Relaxed structures: R-3c AlF3(10-14) on Pnma P2O5(100)

1 cell of AlF3(10-14) on 1 of P2O5(100), with [1-210] along [010]; the film is strained by +2.4% and +1.9% in the plane and −0.7% along its normal. The learned potential PET-MAD placed the film on the substrate, for up to three pairs of terminations. DFT then relaxed up to 6 Å on each side of the interface, with the rest of the substrate held and the rest of the film rigid, and the same atoms of each slab alone.

The interface (16 Al, 48 F, 40 O and 16 P atoms), relaxed in r2SCAN+rVV10:
120
Lattice="4.8876 0 0 0 7.0947 0 0 0 53.76" pbc="T T F"
O 3.651 6.561 7.38
P 3.666 5.934 8.674
O 0.006 4.971 8.956
O 2.451 4.96 8.972
O 3.665 2.228 9.08
P 1.223 4.912 9.963
O 3.667 6.874 9.958
P 3.665 1.339 10.216
O 1.217 3.374 10.314
O 1.219 5.878 11.038
O 0.008 1.429 11.207
O 2.433 1.428 11.206
P 1.22 2.371 11.524
O 3.665 4.155 11.875
O 1.221 2.894 12.881
P 3.666 4.648 13.244
O 2.451 5.58 13.591
O 4.88 5.58 13.591
O 3.666 1.127 13.674
O 3.666 3.616 14.422
P 1.222 5.626 14.571
P 3.666 2.079 14.756
O 1.222 0.069 14.905
O 0.007 2.033 15.736
O 2.437 2.033 15.736
O 1.222 4.675 15.653
P 1.222 1.107 16.076
O 3.666 6.475 16.404
O 1.222 0.62 17.446
P 3.666 5.988 17.774
O 2.451 5.062 18.114
O 4.88 5.062 18.114
O 3.666 2.42 18.197
O 3.666 7.026 18.945
P 1.222 5.016 19.094
P 3.666 1.468 19.279
O 1.222 3.479 19.428
O 1.222 5.967 20.176
O 0.007 1.515 20.259
O 2.437 1.515 20.259
P 1.222 2.445 20.605
O 3.654 4.226 20.942
O 1.221 2.935 21.976
P 3.665 4.691 22.322
O 0.004 5.603 22.678
O 2.454 5.621 22.695
O 3.653 1.132 22.794
O 3.678 3.638 23.472
P 1.221 5.643 23.683
P 3.635 2.118 23.849
O 1.19 0.103 23.999
O 2.359 2.132 24.774
O 1.231 4.728 24.793
O 4.84 2.067 24.868
P 1.184 1.162 25.134
F 3.588 7.074 25.921
F 3.719 4.079 26.175
O 1.247 0.709 26.525
Al 2.852 0.234 27.469
F 3.212 2.055 27.538
Al 2.896 3.86 27.597
F 2.348 5.581 27.622
F 1.359 3.468 28.406
F 4.319 7.008 28.483
F 1.887 0.5 28.989
F 3.886 4.075 29.013
Al 0.435 0.144 29.957
F 0.038 1.931 29.97
Al 0.457 3.69 29.984
F 0.852 5.457 29.985
F 1.933 3.346 30.937
F 3.873 6.896 30.968
F 1.425 0.369 31.458
F 4.36 3.914 31.47
F 3.313 1.796 32.45
Al 2.888 0.024 32.455
Al 2.888 3.568 32.454
F 2.469 5.344 32.453
F 1.432 3.194 33.449
F 4.345 6.742 33.446
F 1.899 0.25 33.937
F 3.878 3.794 33.935
F 0.025 1.651 34.93
Al 0.444 3.425 34.932
F 0.869 5.197 34.926
Al 0.445 6.97 34.931
F 1.902 3.049 35.923
F 3.876 6.596 35.926
F 1.435 0.101 36.413
F 4.342 3.651 36.414
F 3.313 1.504 37.403
Al 2.888 3.276 37.408
F 2.469 5.052 37.407
Al 2.888 6.826 37.409
F 1.432 2.902 38.404
F 4.345 6.45 38.4
F 3.878 3.502 38.89
F 1.899 7.052 38.891
F 0.025 1.359 39.884
Al 0.444 3.133 39.886
F 0.869 4.905 39.88
Al 0.445 6.677 39.885
F 1.909 2.781 40.883
F 3.862 6.327 40.87
F 4.375 3.366 41.395
F 1.402 6.891 41.398
F 3.302 1.23 42.346
Al 2.907 3.011 42.372
F 2.479 4.779 42.351
Al 2.875 6.559 42.367
F 1.468 2.628 43.35
F 4.296 6.183 43.37
F 3.815 3.228 43.933
F 1.954 6.787 43.92
F 0.044 1.117 44.669
F 0.828 4.667 44.654
Al 0.462 2.89 44.785
Al 0.434 6.443 44.789
F 1.062 2.755 46.306
F 4.852 6.306 46.356

The strained slab of R-3c AlF3(10-14) alone (16 Al and 48 F atoms), relaxed in r2SCAN+rVV10:
64
Lattice="4.8876 0 0 0 7.0947 0 0 0 33.6" pbc="T T F"
F 2.308 0.406 6.661
F 3.456 3.958 6.662
Al 2.869 0.27 8.191
Al 2.892 3.818 8.19
F 3.275 2.045 8.32
F 2.483 5.592 8.323
F 1.363 3.476 9.038
F 4.399 7.024 9.037
F 1.853 0.529 9.614
F 3.908 4.076 9.614
Al 0.422 0.147 10.594
F 0.031 1.926 10.616
Al 0.452 3.694 10.594
F 0.845 5.473 10.617
F 1.919 3.35 11.566
F 3.842 6.898 11.565
F 1.41 0.372 12.088
F 4.351 3.919 12.088
Al 2.881 0.028 13.074
F 3.305 1.801 13.068
Al 2.881 3.573 13.073
F 2.462 5.349 13.072
F 1.425 3.199 14.068
F 4.338 6.747 14.065
F 1.891 0.255 14.556
F 3.871 3.799 14.554
F 0.018 1.656 15.549
F 0.861 5.202 15.545
Al 0.437 6.974 15.55
Al 0.437 3.43 15.551
F 1.894 3.054 16.542
F 3.869 6.6 16.545
F 1.427 0.106 17.032
F 4.335 3.656 17.033
F 3.305 1.508 18.022
Al 2.881 3.281 18.027
F 2.462 5.057 18.026
Al 2.881 6.831 18.028
F 1.425 2.907 19.022
F 4.338 6.455 19.019
F 3.871 3.507 19.509
F 1.891 7.057 19.51
F 0.018 1.363 20.503
Al 0.437 3.137 20.505
F 0.861 4.91 20.499
Al 0.437 6.682 20.504
F 1.901 2.786 21.502
F 3.854 6.332 21.489
F 4.367 3.371 22.014
F 1.394 6.895 22.016
F 3.295 1.234 22.965
Al 2.9 3.016 22.991
F 2.472 4.784 22.97
Al 2.868 6.563 22.986
F 1.461 2.633 23.969
F 4.288 6.188 23.989
F 1.946 6.792 24.539
F 3.808 3.232 24.552
F 0.037 1.122 25.288
F 0.821 4.671 25.273
Al 0.455 2.895 25.404
Al 0.427 6.448 25.408
F 1.054 2.76 26.925
F 4.845 6.31 26.975

The strained slab of R-3c AlF3(10-14) alone (16 Al and 48 F atoms), relaxed in r2SCAN+rVV10:
64
Lattice="4.8876 0 0 0 7.0947 0 0 0 33.6" pbc="T T F"
F 1.842 3.433 6.688
F 3.003 6.999 6.659
Al 2.465 0.037 8.197
Al 2.438 3.58 8.204
F 2.857 1.809 8.332
F 2.062 5.355 8.331
F 0.938 0.376 9.047
F 3.972 3.921 9.048
F 1.43 3.322 9.631
F 3.485 6.872 9.619
Al 0.026 0.157 10.603
F 4.493 1.925 10.626
Al 4.883 3.704 10.605
F 0.415 5.473 10.626
F 1.493 0.5 11.575
F 3.415 4.047 11.574
F 0.982 3.48 12.101
F 3.924 7.027 12.096
Al 2.455 0.279 13.082
F 2.879 2.051 13.078
Al 2.454 3.823 13.083
F 2.035 5.597 13.081
F 0.999 0.653 14.078
F 3.912 4.199 14.074
F 3.445 0.053 14.564
F 1.465 3.597 14.566
Al 0.011 0.422 15.56
F 4.479 2.196 15.558
Al 0.011 3.972 15.559
F 0.435 5.745 15.555
F 1.468 0.798 16.551
F 3.442 4.346 16.555
F 3.909 0.196 17.043
F 1.001 3.746 17.041
Al 2.455 0.571 18.036
F 2.879 2.343 18.032
Al 2.454 4.116 18.037
F 2.035 5.89 18.035
F 0.999 0.945 19.032
F 3.912 4.492 19.028
F 3.445 0.345 19.518
F 1.465 3.889 19.52
Al 0.011 0.715 20.514
F 4.479 2.489 20.512
Al 0.011 4.264 20.513
F 0.435 6.037 20.509
F 1.478 1.062 21.512
F 3.426 4.611 21.5
F 3.937 0.487 22.027
F 0.971 4.04 22.027
Al 2.473 0.839 23.002
F 2.867 2.618 22.979
Al 2.44 4.385 22.996
F 2.051 6.166 22.984
F 1.048 1.226 23.995
F 3.88 4.756 23.966
F 3.397 0.631 24.555
F 1.528 4.167 24.554
F 4.533 2.736 25.318
F 0.432 6.28 25.263
Al 0.032 0.953 25.421
Al 4.881 4.517 25.401
F 4.204 4.702 26.892
F 0.548 1.052 26.981

The interface (16 Al, 48 F, 40 O and 16 P atoms), relaxed in r2SCAN+rVV10:
120
Lattice="4.8876 0 0 0 7.0947 0 0 0 53.76" pbc="T T F"
O 3.651 6.561 7.325
P 3.666 5.934 8.619
O 0.006 4.971 8.901
O 2.451 4.96 8.918
O 3.665 2.228 9.026
P 1.223 4.912 9.908
O 3.667 6.874 9.903
P 3.665 1.339 10.162
O 1.217 3.374 10.26
O 1.219 5.878 10.983
O 0.008 1.429 11.152
O 2.433 1.428 11.151
P 1.22 2.371 11.47
O 3.665 4.155 11.82
O 1.221 2.894 12.827
P 3.666 4.648 13.189
O 2.451 5.58 13.537
O 4.88 5.58 13.537
O 3.666 1.127 13.62
O 3.666 3.616 14.368
P 1.222 5.626 14.517
P 3.666 2.079 14.701
O 1.222 0.069 14.85
O 1.222 4.675 15.598
O 0.007 2.033 15.681
O 2.437 2.033 15.681
P 1.222 1.107 16.022
O 3.666 6.475 16.35
O 1.222 0.62 17.391
P 3.666 5.988 17.719
O 3.666 2.42 18.143
O 2.451 5.062 18.06
O 4.88 5.062 18.06
O 3.666 7.026 18.891
P 1.222 5.016 19.04
P 3.666 1.468 19.224
O 1.222 3.479 19.373
O 1.222 5.967 20.121
O 0.007 1.515 20.204
O 2.437 1.515 20.204
P 1.222 2.445 20.55
O 3.671 4.205 20.886
O 1.22 2.931 21.922
P 3.664 4.68 22.262
O 2.437 5.593 22.611
O 4.873 5.619 22.621
O 3.667 1.145 22.762
O 3.658 3.65 23.432
P 1.218 5.67 23.609
P 3.692 2.129 23.82
O 1.257 0.14 23.873
O 0.083 2.137 24.743
O 2.464 2.099 24.818
O 1.201 4.797 24.756
P 1.255 1.146 25.062
F 3.69 0.199 25.941
F 3.6 4.097 26.171
O 1.198 0.563 26.407
Al 4.483 0.456 27.458
F 4.663 2.278 27.452
Al 4.444 4.036 27.599
F 4.419 5.79 27.766
F 1.153 4.128 28.395
F 3.032 0.746 28.496
F 0.597 0.426 28.972
F 3.504 3.79 29.053
F 2.345 5.869 29.935
Al 2.043 0.569 29.976
Al 2.021 4.099 30
F 1.694 2.343 30.069
F 0.54 4.435 30.947
F 3.5 0.862 30.985
F 1.055 0.323 31.472
F 3.004 3.92 31.496
Al 4.483 0.676 32.47
F 0.02 2.448 32.465
Al 4.483 4.221 32.471
F 4.064 5.995 32.469
F 3.027 1.05 33.465
F 1.053 4.597 33.462
F 0.586 0.45 33.951
F 3.494 3.994 33.953
Al 2.039 0.82 34.948
F 1.62 2.593 34.946
Al 2.039 4.369 34.947
F 2.464 6.142 34.942
F 3.497 1.195 35.939
F 0.583 4.744 35.942
F 1.05 0.593 36.43
F 3.03 4.144 36.428
Al 4.483 0.968 37.424
F 0.02 2.741 37.419
Al 4.483 4.513 37.425
F 4.064 6.287 37.423
F 3.027 1.342 38.419
F 1.053 4.889 38.416
F 0.586 0.742 38.906
F 3.494 4.287 38.907
Al 2.039 1.112 39.902
F 1.62 2.886 39.9
Al 2.039 4.662 39.901
F 2.464 6.434 39.897
F 3.505 1.457 40.909
F 0.561 5.002 40.882
F 1.072 0.894 41.409
F 2.997 4.44 41.416
Al 4.503 1.233 42.391
F 0 3.014 42.368
Al 4.466 4.782 42.38
F 4.077 6.562 42.362
F 3.087 1.614 43.394
F 1.012 5.165 43.354
F 0.538 1.007 43.933
F 3.553 4.574 43.93
F 1.681 3.127 44.669
F 2.471 6.671 44.67
Al 2.047 1.341 44.81
Al 2.022 4.907 44.786
F 1.39 5.049 46.292
F 2.42 1.444 46.406

The strained slab of R-3c AlF3(10-14) alone (16 Al and 48 F atoms), relaxed in r2SCAN+rVV10:
64
Lattice="4.8876 0 0 0 7.0947 0 0 0 33.6" pbc="T T F"
F 0.175 0.282 6.644
F 3.91 3.825 6.646
Al 4.501 0.418 8.173
Al 4.476 3.965 8.174
F 4.886 2.191 8.306
F 4.092 5.738 8.304
F 2.971 0.758 9.021
F 1.119 4.305 9.021
F 0.628 0.158 9.598
F 3.461 3.707 9.599
Al 2.059 0.54 10.577
F 1.637 2.309 10.6
Al 2.029 4.088 10.578
F 2.45 5.856 10.6
F 3.526 0.885 11.548
F 0.56 4.432 11.546
F 1.071 0.315 12.071
F 3.017 3.861 12.073
Al 4.488 0.663 13.055
F 0.025 2.436 13.051
Al 4.488 4.208 13.056
F 4.069 5.982 13.054
F 1.058 4.584 14.047
F 3.032 1.037 14.051
F 0.591 0.437 14.537
F 3.499 3.982 14.538
Al 2.044 0.807 15.533
F 1.625 2.581 15.531
Al 2.045 4.357 15.532
F 2.469 6.129 15.528
F 3.502 1.183 16.524
F 0.588 4.731 16.528
F 1.055 0.58 17.015
F 3.035 4.131 17.014
Al 4.488 0.955 18.009
F 0.025 2.728 18.005
Al 4.488 4.5 18.01
F 4.069 6.274 18.008
F 3.032 1.329 19.005
F 1.058 4.876 19.001
F 0.591 0.73 19.491
F 3.499 4.274 19.492
Al 2.044 1.099 20.487
F 1.625 2.873 20.485
Al 2.045 4.649 20.486
F 2.469 6.421 20.482
F 3.51 1.444 21.494
F 0.566 4.989 21.467
F 1.077 0.881 21.994
F 3.002 4.428 22.001
F 4.082 6.549 22.947
Al 4.508 1.22 22.976
F 0.005 3.001 22.953
Al 4.472 4.77 22.965
F 1.017 5.152 23.939
F 3.093 1.601 23.979
F 0.543 0.995 24.518
F 3.558 4.562 24.515
F 1.686 3.114 25.255
F 2.477 6.658 25.255
Al 2.052 1.328 25.395
Al 2.028 4.894 25.371
F 1.395 5.036 26.877
F 2.425 1.432 26.991
